Relaxed crystal structures

Au2Ga2Sn (P63/mmc), relaxed in r2SCAN:
{"group": "P6_3/mmc", "cell": {"a": 4.28, "c": 12.853}, "sites": [["Au", "4f", "1/3", "2/3", 0.1368], ["Ga", "4f", "1/3", "2/3", 0.5652], ["Sn", "2b", 0, 0, 0.25]]}

Tb2Ni2Sn (Immm), relaxed in r2SCAN:
{"group": "Immm", "cell": {"a": 4.27, "b": 5.601, "c": 8.283}, "sites": [["Tb", "4i", 0, 0, 0.2975], ["Ni", "4g", 0, 0.2882, 0], ["Sn", "2b", 0, 0.5, 0.5]]}

La2Cu2Sn (Cmmm), relaxed in r2SCAN:
{"group": "Cmmm", "cell": {"a": 4.455, "b": 14.113, "c": 3.863}, "sites": [["La", "4i", 0, 0.1286, 0], ["Cu", "4j", 0, 0.2959, 0.5], ["Sn", "2c", 0.5, 0, 0.5]]}

La2Cu2Sn (P4/mbm), relaxed in r2SCAN:
{"group": "P4/mbm", "cell": {"a": 7.382, "c": 4.374}, "sites": [["La", "4h", 0.1783, 0.6783, 0.5], ["Cu", "4g", 0.3815, 0.8815, 0], ["Sn", "2a", 0, 0, 0]]}

Dy2Ir2Sn (C2/c), relaxed in r2SCAN:
{"group": "C2/c", "cell": {"a": 10.042, "b": 5.491, "c": 7.998, "beta": 104.55}, "sites": [["Dy", "8f", 0.1469, 0.1587, 0.1494], ["Ir", "8f", 0.1398, 0.36, 0.4994], ["Sn", "4e", 0, 0.6625, 0.25]]}

Dy2Ir2Sn (P4/mbm), relaxed in r2SCAN:
{"group": "P4/mbm", "cell": {"a": 7.346, "c": 3.922}, "sites": [["Dy", "4h", 0.1778, 0.6778, 0.5], ["Ir", "4g", 0.3748, 0.8748, 0], ["Sn", "2a", 0, 0, 0]]}

Sr2SnBi2 (Immm), relaxed in r2SCAN:
{"group": "Immm", "cell": {"a": 4.634, "b": 7.717, "c": 9.735}, "sites": [["Sr", "4i", 0, 0, 0.2796], ["Sn", "2b", 0, 0.5, 0.5], ["Bi", "4g", 0, 0.2925, 0]]}

Ba2Rh2Sn (C2/c), relaxed in r2SCAN:
{"group": "C2/c", "cell": {"a": 10.45, "b": 6.409, "c": 8.149, "beta": 102.12}, "sites": [["Ba", "8f", 0.1451, 0.1336, 0.1435], ["Rh", "8f", 0.1394, 0.3593, 0.5013], ["Sn", "4e", 0, 0.6017, 0.25]]}

Ba2Rh2Sn (Immm), relaxed in r2SCAN:
{"group": "Immm", "cell": {"a": 4.364, "b": 6.085, "c": 10.16}, "sites": [["Ba", "4i", 0, 0, 0.3058], ["Rh", "4g", 0, 0.2538, 0], ["Sn", "2b", 0, 0.5, 0.5]]}
